Relaxed structures from a DFT study of gaseous nPrOH; name: 1-propanol

They can include metastable forms and fragments. An ion may have rearranged or come apart. Learned potentials proposed many of the starting structures.

The neutral form of the molecule with SMILES CCCO (3 C, 8 H and 1 O atoms, singlet), relaxed in ωB97X-D3(BJ):
12
pbc="F F F"
C 1.305 0.559 0.293
C 0.352 -0.632 0.29
C -1.076 -0.243 -0.048
O -1.1 0.264 -1.379
H 2.326 0.246 0.529
H 1.313 1.048 -0.682
H 1.001 1.3 1.039
H 0.686 -1.381 -0.435
H 0.348 -1.118 1.272
H -1.43 0.52 0.661
H -1.733 -1.119 0.04
H -1.992 0.557 -1.58

The cation of the molecule with SMILES CCCO (3 C, 8 H and 1 O atoms, charge +1, doublet), relaxed in ωB97X-D3(BJ):
12
pbc="F F F"
C 1.425 0.049 -0.384
C 0.414 -0.152 0.681
C -1.243 0.383 0.061
O -1.546 -0.369 -0.977
H 2.383 -0.257 0.068
H 1.534 1.094 -0.678
H 1.262 -0.583 -1.256
H 0.183 -1.18 0.956
H 0.448 0.529 1.533
H -0.961 1.393 -0.231
H -1.829 0.246 0.972
H -2.072 -1.153 -0.744

The neutral form of the molecule with SMILES CCC[O] (3 C, 7 H and 1 O atoms, doublet), relaxed in ωB97X-D3(BJ):
11
pbc="F F F"
C 1.275 -0.017 0.242
C 0.031 -0.019 -0.64
C -1.255 0.052 0.177
O -1.457 -0.99 1.041
H 2.185 -0.115 -0.354
H 1.348 0.912 0.816
H 1.241 -0.848 0.951
H 0.002 -0.926 -1.251
H 0.049 0.83 -1.332
H -1.269 0.961 0.811
H -2.151 0.159 -0.461

The cation of the molecule with SMILES CCC[O] (3 C, 7 H and 1 O atoms, charge +1, singlet), relaxed in ωB97X-D3(BJ):
11
pbc="F F F"
C 1.149 -0.316 0.24
C 0.009 -0.039 -0.73
C -1.261 0.354 -0.128
O -1.461 0.472 1.111
H 2.041 -0.597 -0.318
H 1.409 0.571 0.826
H 0.92 -1.149 0.911
H -0.234 -0.9 -1.374
H 0.239 0.756 -1.458
H -0.669 0.271 1.652
H -2.142 0.577 -0.732

The anion of the molecule with SMILES CCC[O] (3 C, 7 H and 1 O atoms, charge -1, singlet), relaxed in ωB97X-D3(BJ):
11
pbc="F F F"
C 1.267 -0.031 0.25
C 0.025 0.042 -0.633
C -1.275 -0.007 0.22
O -1.389 -1.1 0.983
H 2.199 -0.098 -0.328
H 1.33 0.854 0.895
H 1.177 -0.906 0.898
H 0.011 -0.82 -1.314
H 0.04 0.957 -1.248
H -1.269 0.97 0.8
H -2.116 0.139 -0.524

The neutral form of the molecule with SMILES CC[CH]O (3 C, 7 H and 1 O atoms, doublet), relaxed in ωB97X-D3(BJ):
11
pbc="F F F"
C -1.313 0.338 -0.241
C -0.228 -0.677 0.129
C 1.076 -0.046 0.473
O 1.61 0.736 -0.521
H -0.997 0.946 -1.09
H -2.243 -0.17 -0.51
H -1.517 1.009 0.597
H -0.093 -1.377 -0.711
H -0.548 -1.278 0.985
H 1.784 -0.543 1.132
H 2.47 1.061 -0.243

The anion of the molecule with SMILES CC[CH]O (3 C, 7 H and 1 O atoms, charge -1, singlet), relaxed in ωB97X-D3(BJ):
11
pbc="F F F"
C -1.262 0.362 -0.239
C -0.189 -0.644 0.191
C 1.102 -0.001 0.662
O 1.83 0.441 -0.571
H -0.874 0.989 -1.048
H -2.18 -0.128 -0.599
H -1.512 1.02 0.6
H -0.028 -1.338 -0.667
H -0.582 -1.254 1.019
H 1.727 -0.818 1.069
H 1.969 1.373 -0.419
